Relaxed structures: amorphous SiO2/HfO2 with an oxide layer of 75% Ac and 25% Zr

Each slab has the added oxide between SiO2 below and HfO2 above. Learned potentials melted, quenched and relaxed it. DFT then relaxed only its middle, for up to 12 steps.

A slab (Ac6Hf24O109Si24Zr2), relaxed in r2SCAN:
165
Lattice="10.5 0 0 0 10.5 0 0 0 30" pbc="T T F"
O 8.751 1.072 5.321
O 0.899 1.515 5.438
O 9.747 3.645 5.529
O 7.981 8.925 5.598
O 6.188 0.344 5.799
O 9.071 6.394 5.805
O 3.649 1.097 5.853
Si 9.928 2.061 5.909
Si 7.746 10.481 6.038
O 7.373 4.471 6.177
Si 8.949 4.845 6.31
Si 2.13 1.106 6.436
Si 8.864 7.868 6.48
O 10.311 8.581 6.559
Si 5.07 1.144 6.651
O 5.533 2.681 6.817
O 1.906 10.106 7.013
Si 6.373 3.944 7.328
O 9.815 1.931 7.538
O 8.029 0.079 7.644
O 2.064 2.247 7.57
O 5.334 5.141 7.669
Si 0.784 9.171 7.696
O 9.45 4.824 7.867
O 8.181 7.773 7.965
O 4.922 0.519 8.151
O 1.421 7.861 8.382
Si 9.256 0.728 8.476
O 7.304 3.575 8.621
O 10.433 10.126 8.708
O 3.167 4.187 8.818
Si 4.35 5.271 8.937
Si 2.384 2.801 9.033
O 3.718 6.763 9.017
Si 8.526 4.514 9.151
Si 4.072 0.222 9.481
Si 7.9 7.543 9.543
Si 2.607 7.851 9.528
O 3.222 9.36 9.459
O 3.21 1.57 9.723
O 8.222 5.939 9.797
O 8.674 1.065 9.926
O 6.33 7.643 9.993
O 1.357 3.152 10.246
O 5.266 5.204 10.298
O 9.276 3.807 10.394
O 8.924 8.299 10.489
O 5.143 0.039 10.649
O 1.888 7.548 10.928
Si 5.693 6.597 11.098
Si 8.551 0.651 11.472
Si 1.669 3.395 11.841
Ac 10.35 6.939 11.793
Si 9.152 3.384 11.927
O 9.949 0.102 12.046
O 7.308 10.284 12.007
Si 5.732 0.204 12.1
O 6.987 6.318 12.09
O 4.53 7.067 12.061
O 8.273 2.097 12.187
O 2.141 4.832 12.304
O 2.553 2.161 12.48
O 0.148 3.16 12.524
O 5.515 1.702 12.643
O 8.612 4.545 12.934
O 5.087 9.682 13.18
Si 7.314 5.504 13.42
Si 10.349 10.187 13.56
O 10.152 8.595 13.696
O 1.387 0.158 13.792
O 6.045 4.581 13.835
Si 2.306 1.475 13.933
Ac 3.344 6.476 13.939
Zr 5.461 2.724 14.323
O 0.45 6.128 14.361
O 8.02 6.386 14.549
O 3.728 0.913 14.581
O 9.482 0.504 14.68
Si 4.478 9.912 14.659
O 1.849 2.685 14.9
O 7.144 2.151 15
Ac 10.268 3.966 15.113
O 3.66 8.658 15.162
Zr 9.658 7.329 15.473
Hf 7.65 0.319 15.665
O 5.721 10.173 15.709
O 4.238 3.241 15.935
O 4.916 6.163 15.913
O 8.532 9.03 16.133
O 0.632 8.486 16.432
O 1.228 1.1 16.763
O 9.629 5.715 16.78
Hf 10.288 10.344 16.941
Hf 2.517 2.579 17.042
O 1.206 4.037 17.235
Hf 5.237 4.715 17.203
O 8.52 1.014 17.266
Ac 5.129 8.166 17.512
O 6.407 3.121 17.694
O 3.137 6.83 17.997
O 3.093 9.537 18.143
Hf 1.681 8.161 18.182
O 3.869 3.962 18.491
O 6.052 5.969 18.542
Hf 10.29 4.857 18.555
O 3.203 1.512 18.722
O 10.001 2.541 18.699
O 0.168 9.718 18.699
Hf 7.952 2.383 18.892
O 6.411 0.9 18.975
O 0.492 6.649 19.128
O 8.431 4.406 19.215
Hf 4.988 2.309 19.313
O 7.596 8.929 19.65
Ac 2.976 5.658 20.075
O 4.777 9.094 20.052
Hf 3.048 10.234 20.084
O 0.938 4.123 20.211
O 6.292 3.418 20.305
O 1.942 8.542 20.276
Hf 6.821 5.379 20.387
Ac 9.747 8.491 20.519
Hf 6.364 10.079 20.507
Hf 0.061 2.382 20.582
O 8.615 1.534 20.78
O 1.455 1.056 20.949
O 4.725 1.067 20.951
O 5.073 6.176 21.051
O 8.383 6.44 21.06
O 3.194 4.953 22.648
O 6.695 4.955 22.646
O 3.196 10.206 22.644
O 6.7 10.204 22.644
O 10.194 10.21 22.646
O 10.202 4.961 22.651
O 3.197 2.231 22.841
O 6.699 2.231 22.84
O 10.197 2.238 22.837
O 3.197 7.48 22.843
O 6.699 7.481 22.841
O 10.199 7.487 22.84
Hf 1.445 1.12 23.126
Hf 4.947 1.118 23.128
Hf 8.449 1.119 23.13
Hf 1.447 6.368 23.135
Hf 4.947 6.367 23.131
Hf 8.449 6.37 23.13
Hf 3.196 3.703 24.232
Hf 6.698 3.702 24.23
Hf 10.198 3.704 24.232
Hf 3.198 8.954 24.228
Hf 6.699 8.954 24.229
Hf 10.198 8.957 24.23
O 1.447 4.997 24.611
O 4.946 4.996 24.604
O 8.445 4.996 24.602
O 1.446 10.249 24.599
O 4.947 10.246 24.6
O 8.446 10.247 24.605
O 1.445 2.555 24.655
O 4.948 2.554 24.654
O 8.449 2.555 24.657
O 1.447 7.808 24.658
O 4.948 7.806 24.655
O 8.449 7.805 24.657

A slab (Ac6Hf24O109Si24Zr2), relaxed in r2SCAN:
165
Lattice="10.5 0 0 0 10.5 0 0 0 30" pbc="T T F"
O 8.5 3.417 5.067
O 6.526 1.433 5.585
Si 7.221 2.867 5.987
O 3.839 0.305 6.155
O 5.876 3.805 6.2
Si 9.366 3.855 6.457
Si 5.399 0.698 6.552
O 9.153 5.465 6.609
O 0.466 3.497 6.677
O 6.089 9.77 6.82
O 1.533 9.385 7.006
Si 2.679 0.043 7.303
O 8.234 2.994 7.339
O 3.312 3.668 7.3
O 7.688 7.738 7.397
O 1.906 1.447 7.535
Si 4.943 3.433 7.51
Si 1.785 3.06 7.602
O 5.182 1.82 7.742
Si 8.811 6.591 7.73
O 10.291 7.312 7.922
Si 6.584 8.789 7.987
Si 1.046 8.331 8.185
O 2.461 7.602 8.629
O 5.242 8.067 8.61
O 3.459 9.999 8.649
O 5.672 4.279 8.69
O 8.081 5.749 8.927
O 7.314 9.8 9.036
O 1.367 3.552 9.098
Si 3.756 8.474 9.181
O 0.505 9.265 9.399
Si 6.864 4.924 9.645
O 9.614 2.443 9.671
O 7.116 1.432 10.269
Si 0.301 3.403 10.272
Si 8.323 2.428 10.644
O 7.582 3.857 10.635
Si 7.11 10.353 10.552
O 3.535 8.855 10.748
O 6.195 5.872 10.847
Si 0.067 8.615 10.848
O 10.228 4.738 10.873
O 4.008 1.252 11.021
O 9.201 7.837 10.97
O 3.717 6.317 11.218
O 5.73 9.806 11.219
O 1.171 7.422 11.292
O 1.134 2.639 11.466
Si 4.13 10.187 11.479
O 4.71 3.84 11.571
Si 4.949 5.425 11.836
O 0.159 9.986 11.792
O 8.09 10.062 11.823
O 9 1.9 12.037
Si 2.321 6.564 12.013
Si 4.383 2.373 12.155
Si 9.411 0.364 12.421
O 1.978 5.023 12.462
Ac 9.067 5.941 12.55
Si 1.696 3.447 12.73
O 5.617 1.825 13.04
O 3.774 10.043 13.028
O 3.054 2.564 13.087
O 5.135 5.865 13.401
O 2.596 7.386 13.393
Ac 5.878 8.441 13.534
O 7.919 4.213 13.794
O 9.79 0.378 13.986
O 0.83 3.314 14.075
O 7.995 7.75 14.129
O 0.401 6.201 14.464
Si 5.842 1.265 14.563
O 6.757 10.444 14.612
Ac 2.013 0.507 14.693
Si 1.599 7.289 14.7
O 1.077 8.736 15.126
Si 7.441 3.848 15.237
O 4.43 1.007 15.313
O 6.419 2.547 15.422
O 3.374 4.106 15.383
Zr 1.368 4.573 15.635
Hf 4.543 5.773 15.599
Ac 9.018 9.318 15.556
O 2.533 6.476 15.764
O 4.856 7.906 15.944
O 6.575 5.062 15.972
O 8.674 3.482 16.3
O 1.187 2.809 16.731
O 0.37 0.317 16.765
O 8.233 0.701 17.212
Hf 9.851 2.059 17.249
Ac 4.222 2.562 17.185
O 3.039 0.075 17.306
O 0.445 5.372 17.293
O 4.375 5.247 17.46
Zr 4.386 8.967 17.59
Ac 8.098 5.3 18.14
Hf 1.262 10.171 18.474
O 2.513 8.583 18.626
O 6.225 9.48 18.614
O 9.617 8.944 18.691
O 9.712 3.512 18.795
O 4.757 7.401 18.846
O 2.805 3.696 18.982
O 6.09 4.103 19.014
Hf 8.069 10.351 18.983
Hf 0.968 4.835 19.096
O 9.985 1.011 19.178
Hf 4.309 5.334 19.441
O 4.661 1.716 19.705
O 1.972 0.865 19.847
O 2.404 6.078 19.801
O 7.646 6.968 19.805
O 10.125 6.083 19.86
O 7.673 1.434 20.173
Hf 9.558 7.863 20.427
Hf 6.049 8.035 20.414
Hf 2.893 2.403 20.519
Hf 9.515 2.515 20.534
Hf 6.176 2.782 20.494
Hf 2.899 7.902 20.511
O 0.903 3.506 20.873
O 0.953 8.758 20.863
O 7.947 9.223 20.926
O 8.02 3.825 20.988
O 4.663 6.595 21.027
O 4.402 9.227 20.984
O 4.435 3.885 21.054
O 2.7 2.662 22.623
O 6.196 2.666 22.626
O 9.702 2.67 22.622
O 2.701 7.914 22.614
O 6.201 7.918 22.619
O 9.7 7.92 22.623
O 2.7 5.188 22.811
O 6.202 5.193 22.813
O 9.7 5.197 22.82
O 2.702 10.441 22.817
O 6.203 10.445 22.812
O 9.702 10.446 22.809
Hf 0.948 4.078 23.105
Hf 4.451 4.073 23.104
Hf 7.951 4.08 23.107
Hf 0.951 9.328 23.101
Hf 4.452 9.327 23.101
Hf 7.952 9.329 23.101
Hf 2.701 1.411 24.207
Hf 6.202 1.411 24.207
Hf 9.703 1.413 24.203
Hf 2.702 6.661 24.198
Hf 6.202 6.664 24.202
Hf 9.702 6.667 24.208
O 0.95 0.263 24.63
O 4.454 0.264 24.628
O 7.952 0.263 24.629
O 0.947 2.705 24.579
O 4.447 2.706 24.583
O 7.953 2.705 24.577
O 0.953 5.516 24.631
O 4.451 5.515 24.625
O 7.949 5.516 24.636
O 0.953 7.957 24.574
O 4.45 7.956 24.573
O 7.951 7.958 24.575

A slab (Ac6Hf24O109Si24Zr2), relaxed in r2SCAN:
165
Lattice="10.5 0 0 0 10.5 0 0 0 30" pbc="T T F"
O 1.021 2.878 5.437
O 8.848 3.365 5.417
O 9.662 0.844 5.568
O 3.728 3.622 5.603
O 1.872 5.429 5.624
O 8.555 5.945 5.647
O 8.934 8.699 5.565
O 5.6 1.878 5.905
O 6.349 4.383 5.899
Si 10.038 2.383 5.957
Si 2.183 3.877 6.033
Si 7.954 4.515 6.163
O 3.03 7.819 6.251
Si 8.817 10.15 6.3
Si 5.149 3.364 6.351
Si 9.135 7.288 6.366
O 4.617 9.996 6.42
O 7.244 10.468 6.416
O 0.26 7.228 6.544
Si 1.817 6.752 6.579
Si 5.798 0.552 6.796
Si 4.233 8.568 7.086
O 5.679 7.827 7.281
O 10.024 2.492 7.585
O 2.139 3.711 7.654
O 8.223 7.359 7.725
O 8.171 4.303 7.779
O 9.385 9.998 7.801
O 4.959 3.397 7.979
O 2.187 6.271 8.091
O 5.723 0.973 8.378
Si 9.48 3.697 8.527
Si 6.803 7.678 8.45
O 0.044 4.913 8.63
O 3.749 8.803 8.6
O 1.15 9.013 8.598
Si 1.66 4.864 8.686
Si 5.188 2.307 9.1
Si 10.202 9.527 9.082
O 6.395 6.368 9.314
O 6.876 8.94 9.449
Si 2.482 8.857 9.594
O 3.802 2.1 9.89
O 0.023 0.33 10.049
O 8.952 3.253 9.975
O 2.278 4.392 10.116
O 9.356 8.582 10.099
O 6.323 2.628 10.171
O 2.664 7.579 10.579
O 2.467 10.183 10.568
Si 7.862 8.784 10.764
Si 2.904 3.09 10.922
Si 7.614 3.287 10.895
Si 6.512 6.204 10.917
Si 1.159 0.535 11.199
O 1.658 2.086 11.272
O 7.173 4.79 11.297
O 7.545 7.332 11.467
O 5.036 6.345 11.571
O 7.54 9.9 11.826
Si 3.686 7.345 11.873
Ac 4.804 0.504 12.056
O 7.893 2.371 12.146
O 3.923 3.375 12.097
O 4.312 8.75 12.307
O 0.798 10.47 12.665
O 2.919 6.434 12.935
Si 7.299 2.186 13.674
O 6.301 0.888 13.752
Ac 4.712 4.966 14.028
O 2.988 1.222 14.136
O 6.553 3.517 14.061
O 2.252 3.941 14.325
Ac 0.88 6.016 14.292
Ac 8.098 9.63 14.257
O 8.587 1.622 14.451
O 1.867 8.397 14.667
Zr 1.483 10.354 14.669
O 7.112 7.146 14.959
Si 2.716 2.577 15.065
O 9.461 4.96 15.311
O 10.165 10.315 15.482
O 4.528 7.244 15.637
O 4.13 3.002 15.798
O 9.633 7.696 15.83
Si 6.033 7.719 16.035
O 6.128 9.375 16.032
O 1.555 2.012 16.082
Ac 9.422 2.74 16.354
O 2.043 6.029 16.429
O 6.626 4.775 16.543
Hf 8.411 6.118 16.525
Hf 2.745 7.907 16.521
O 6.907 1.875 16.832
O 1.925 9.829 16.797
Hf 5.573 3.353 17.205
Zr 10.274 9.104 17.194
O 6.756 7.278 17.454
Hf 6.541 0.106 17.626
O 8.481 10.09 17.732
O 8.986 4.791 18.036
O 1.152 7.657 18.116
O 4.648 0.955 18.21
O 3.688 7.45 18.218
O 10.182 1.592 18.312
O 3.923 4.542 18.254
O 9.147 7.575 18.338
Ac 2.046 1.331 18.5
Hf 2.141 5.69 18.543
O 1.102 3.938 18.759
O 5.934 9.066 19.224
O 5.97 3.183 19.288
O 0.272 9.791 19.326
Hf 7.403 7.662 19.411
O 7.066 0.87 19.512
Hf 9.104 0.689 19.679
Hf 9.867 4.449 19.77
Hf 10.374 7.831 19.949
Hf 4.368 8.029 19.935
Hf 4.855 4.664 20.016
O 5.915 6.405 19.993
Hf 5.19 1.325 20.068
O 0.741 6.037 20.056
O 3.663 2.657 20.433
O 8.962 2.679 20.422
O 3.341 6.114 20.4
O 8.706 6.276 20.437
O 8.539 9.22 20.413
O 3.535 9.789 20.421
O 4.688 0.898 22.075
O 9.935 0.895 22.056
O 4.686 4.397 22.075
O 9.935 4.391 22.06
O 4.688 7.892 22.074
O 9.936 7.896 22.058
O 7.407 7.891 22.25
O 2.16 0.894 22.263
O 7.407 0.892 22.259
O 2.161 4.391 22.265
O 7.406 4.393 22.253
O 2.162 7.896 22.264
Hf 8.524 2.643 22.538
Hf 8.526 6.142 22.538
Hf 8.524 9.642 22.537
Hf 3.278 2.642 22.561
Hf 3.279 6.144 22.558
Hf 3.276 9.645 22.557
Hf 0.683 0.892 23.646
Hf 0.687 4.39 23.648
Hf 0.687 7.893 23.645
Hf 5.943 0.891 23.657
Hf 5.943 4.392 23.654
Hf 5.944 7.89 23.652
O 4.649 2.646 24.034
O 9.893 2.642 24.013
O 4.647 6.144 24.034
O 9.894 6.143 24.012
O 4.647 9.645 24.029
O 9.891 9.648 24.011
O 1.835 2.64 24.082
O 7.091 2.643 24.07
O 1.833 6.143 24.074
O 7.092 6.142 24.069
O 1.832 9.643 24.078
O 7.091 9.636 24.071

A slab (Ac6Hf24O109Si24Zr2), relaxed in r2SCAN:
165
Lattice="10.5 0 0 0 10.5 0 0 0 30" pbc="T T F"
O 0.058 4.29 5.332
O 0.013 8.662 5.324
O 9.067 2.102 5.44
O 8.322 10.027 5.402
O 1.52 6.485 5.574
O 8.272 7.332 5.597
O 6.614 1.457 5.721
O 2.605 4.09 5.697
O 2.578 8.879 5.663
O 8.034 4.657 5.794
Si 9.26 3.594 6.001
Si 9.034 8.709 5.973
Si 8.101 0.973 6.076
Si 1.323 4.971 6.071
Si 1.286 8.006 6.052
O 4.821 10.1 6.087
O 4.25 2.17 6.181
O 4.728 7.453 6.218
O 4.949 4.838 6.519
Si 3.943 8.838 6.514
Si 5.319 1.043 6.577
Si 3.852 3.66 6.609
Si 8.076 6.075 6.601
Si 5.199 6.271 7.224
O 6.773 6.34 7.485
O 9.481 3.463 7.618
O 9.126 8.83 7.598
O 8.233 0.871 7.699
O 1.112 4.947 7.699
O 9.29 6.03 7.682
O 1.049 8.034 7.664
O 3.565 8.89 8.093
O 5.707 0.946 8.167
O 3.523 3.583 8.169
Si 10.117 4.784 8.322
Si 10.39 8.672 8.6
O 4.507 6.543 8.671
O 0.21 10.246 8.734
Si 7.152 0.854 8.918
O 1.491 1.993 8.946
Si 3.809 7.811 9.347
Si 2.796 2.929 9.481
O 7.096 9.895 9.598
Si 0.687 0.859 9.762
O 9.964 4.841 9.849
O 9.789 8.024 9.975
O 7.518 1.984 10.058
O 2.526 7.106 10.15
O 2.394 4.29 10.313
O 4.925 8.397 10.39
O 10.038 1.696 10.509
O 3.733 2.037 10.524
Si 6.187 9.352 10.817
O 1.542 10.478 10.787
Si 2.232 5.716 11.053
Si 8.688 2.21 11.219
Si 9.739 5.125 11.389
Si 9.016 8.021 11.434
O 5.441 0.099 11.535
O 7.397 8.492 11.603
O 8.901 3.784 11.774
O 0.742 5.633 11.775
O 8.789 6.398 11.815
Si 4.323 1.269 11.886
O 3.233 5.88 12.318
O 8.451 1.373 12.545
O 10.025 8.725 12.461
Hf 1.4 9.792 12.594
O 3.122 0.63 12.794
O 5.182 2.347 12.793
O 2.278 8.21 13.363
Si 2.856 6.715 13.684
O 0.507 0.219 14.037
Ac 6.762 6.223 14.067
O 0.099 2.966 14.234
Si 5.819 2.4 14.321
Zr 9.14 1.523 14.461
O 1.614 6.001 14.463
O 4.227 6.83 14.529
O 6.482 3.854 14.687
O 6.943 1.316 14.754
Ac 2.267 1.647 15.143
O 4.598 2.142 15.347
O 8.814 5.076 15.265
Hf 0.348 4.698 15.364
O 8.012 7.734 15.414
Ac 10.35 8.323 15.552
O 9.127 10.474 15.802
O 8.945 2.547 16.326
O 1.616 3.639 16.381
O 6.253 5.949 16.425
O 3.313 10.111 16.536
Hf 7.563 4.098 16.604
O 0.34 6.196 16.86
Ac 5.535 0.61 17.02
Ac 3.974 7.364 16.965
O 0.999 0.949 17.195
Hf 7.553 7.321 17.355
Zr 9.485 0.717 17.623
O 9.209 8.491 17.745
O 6.032 8.631 17.668
O 1.725 8.301 17.821
O 6.69 2.729 17.89
O 8.105 5.446 18.12
O 2.811 5.531 18.371
Hf 2.23 10.214 18.377
O 3.737 1.602 18.477
Ac 1.253 3.037 18.662
Hf 1.079 6.59 18.724
O 7.941 0.134 18.882
O 9.333 2.347 18.915
O 3.947 9.354 19.059
O 0.132 10.152 19.197
O 10.491 4.957 19.268
O 4.95 6.846 19.518
O 7.535 7.666 19.604
Hf 7.549 2.172 19.663
Hf 5.596 8.674 19.774
Hf 9.123 9.037 19.8
Hf 8.823 5.683 20.044
O 10.215 7.382 20.13
O 2.129 0.885 20.232
Hf 3.804 5.299 20.151
O 5.87 0.57 20.283
Hf 4.071 1.625 20.406
O 5.037 3.509 20.409
O 2.499 3.736 20.593
O 7.646 4.057 20.652
O 2.262 6.569 20.751
O 8.155 1.475 21.511
O 0.287 2.013 21.745
O 10.447 5.239 21.843
O 3.568 10.151 21.774
O 8.254 6.332 21.887
O 8.426 9.162 21.942
O 4.837 5.546 22.003
O 5.742 8.92 22.084
Hf 1.345 3.715 22.249
Hf 1.631 0.369 22.284
Hf 6.329 4.027 22.27
Hf 6.771 0.266 22.352
O 5.634 2.105 22.424
Hf 1.237 6.976 22.506
O 0.779 8.945 22.62
O 2.658 2.265 22.776
Hf 6.909 7.449 23.031
Hf 9.328 1.95 23.194
O 7.962 3.446 23.316
O 2.273 5.171 23.255
Hf 9.117 5.258 23.412
Hf 4.117 9.085 23.487
O 6.839 5.521 23.718
O 2.82 7.499 23.713
Hf 9.502 9.229 23.653
O 0.149 0.501 23.805
O 10.425 3.639 23.837
Hf 4.127 5.759 23.818
O 8.151 0.407 23.86
Hf 4.244 1.856 23.857
O 10.2 6.918 23.897
O 2.922 0.148 24.017
O 5.435 0.166 23.977
O 4.574 3.806 24.332
O 5.205 7.471 24.251
O 7.968 8.207 24.424

A slab (Ac6Hf24O109Si24Zr2), relaxed in r2SCAN:
165
Lattice="10.5 0 0 0 10.5 0 0 0 29" pbc="T T F"
O 4.976 3.59 5.202
O 7.311 4.863 5.254
O 5.118 6.359 5.263
O 6.064 8.851 5.315
O 5.819 0.955 5.404
O 8.28 0.032 5.535
O 8.697 2.614 5.508
O 0.345 1.408 5.581
O 3.318 1.573 5.681
Si 5.746 4.946 5.719
O 3.46 8.271 5.918
Si 6.719 10.214 5.939
Si 4.845 2.131 5.954
O 9.864 5.05 6.012
Si 5.002 7.804 5.992
Si 9.296 1.217 6.085
Si 8.514 4.124 6.066
Si 1.825 1.175 6.259
O 1.703 10.051 6.264
O 1.164 7.209 6.47
Si 2.095 8.552 6.744
Si 0.31 5.913 7.043
O 5.679 4.941 7.351
O 1.847 2.175 7.547
O 5.481 2.404 7.464
O 7.958 3.794 7.563
O 5.318 7.782 7.592
O 6.62 9.999 7.577
O 9.252 0.925 7.714
O 1.253 4.799 7.776
Si 6.4 3.652 8.035
O 9.771 6.56 8.069
O 2.117 8.838 8.343
Si 1.799 3.466 8.525
Si 5.643 9.071 8.526
O 8.858 8.914 8.743
O 4.357 10.012 8.844
Si 8.9 0.024 8.998
Si 9.295 7.466 9.311
O 3.157 3.688 9.403
Si 2.971 9.536 9.537
O 6.426 3.734 9.608
O 0.849 2.722 9.723
O 7.656 0.689 9.815
O 10.231 0.224 9.89
O 6.372 8.817 9.906
O 7.984 6.837 10.019
O 2.274 0.376 10.158
Si 0.885 1.226 10.38
O 0.031 7.568 10.373
O 5.379 6.644 10.634
O 3.274 8.422 10.688
O 3.03 5.763 10.836
Si 6.736 7.535 10.837
Si 3.332 4.184 10.966
Si 6.435 3.784 11.193
Si 3.933 7.035 11.248
Si 7.174 0.892 11.358
O 4.837 3.812 11.583
O 7.25 2.5 11.736
O 5.776 0.438 11.931
O 7.242 5.005 11.869
O 0.547 1.226 12.001
Si 0.034 7.564 11.999
O 2.379 3.552 12.105
O 8.424 0.257 12.235
O 6.951 7.955 12.347
O 9.242 6.711 12.421
O 10.423 9.117 12.488
Si 10.002 0.175 12.694
O 1.247 6.805 12.727
O 9.653 4.095 12.791
Si 8.575 5.306 12.772
O 4.073 7.093 12.862
Ac 4.371 1.516 13.647
Hf 1.08 4.135 13.627
Zr 2.612 7.209 14.223
O 9.808 0.484 14.262
O 7.945 5.474 14.257
Ac 7.643 9.085 14.325
O 5.91 3.088 14.492
O 1.318 2.624 14.746
O 2.523 5.202 14.724
O 5.401 10.021 14.707
Ac 8.272 2.71 14.949
O 2.232 9.046 14.878
Ac 5.566 5.476 14.997
O 9.631 7.818 15.24
O 10.349 4.826 15.27
O 4.181 7.42 15.551
O 3.303 0.829 15.85
Hf 9.057 6.194 15.986
Hf 4.009 9.442 15.969
Ac 0.933 0.331 16.126
O 7.105 7.247 16.169
O 7.622 0.702 16.285
O 7.592 4.419 16.575
Ac 1.583 4.13 16.968
O 10.494 2.319 17.527
O 10.365 6.103 17.716
O 2.737 9.095 17.706
O 5.301 9.413 17.707
O 5.31 5.729 17.809
O 2.592 6.165 17.849
O 0.06 9.217 17.878
Zr 6.8 0.478 18.024
O 5.836 2.395 18.084
Hf 6.456 7.58 18.052
Hf 6.738 4.26 18.365
Hf 1.424 7.7 18.365
O 7.722 9.039 18.608
O 7.721 6.211 18.823
O 3.176 3.872 18.961
O 8.406 0.908 19.144
O 3.074 0.772 19.263
O 8.415 3.826 19.335
Hf 9.861 2.33 19.387
Hf 3.925 5.821 19.375
Hf 3.935 9.465 19.425
Hf 4.284 2.292 19.497
Hf 9.511 5.653 19.509
Hf 9.476 9.578 19.453
O 5.304 7.581 19.791
O 5.519 0.48 19.925
O 0.349 4.136 19.904
O 10.442 7.585 19.925
O 2.743 7.704 19.877
O 0.264 0.596 19.998
O 5.455 4.214 20.008
O 4.261 2.356 21.592
O 9.512 2.352 21.591
O 4.263 5.849 21.586
O 9.511 5.854 21.587
O 4.261 9.365 21.584
O 9.509 9.364 21.583
O 1.536 2.354 21.79
O 6.787 2.351 21.78
O 6.785 5.847 21.787
O 1.534 5.851 21.784
O 1.534 9.355 21.78
O 6.783 9.35 21.784
Hf 0.418 0.604 22.075
Hf 5.668 0.601 22.072
Hf 0.42 4.1 22.078
Hf 5.668 4.097 22.078
Hf 0.421 7.604 22.07
Hf 5.674 7.599 22.074
Hf 8.252 2.348 23.173
Hf 3.005 2.352 23.178
Hf 8.256 5.848 23.172
Hf 3.006 5.851 23.169
Hf 3.005 9.356 23.168
Hf 8.256 9.352 23.169
O 4.294 0.604 23.546
O 9.543 0.6 23.547
O 4.296 4.103 23.55
O 9.544 4.103 23.546
O 4.298 7.605 23.539
O 9.548 7.605 23.54
O 1.852 0.601 23.602
O 7.101 0.601 23.598
O 1.855 4.105 23.604
O 7.104 4.096 23.602
O 1.859 7.603 23.592
O 7.109 7.599 23.598
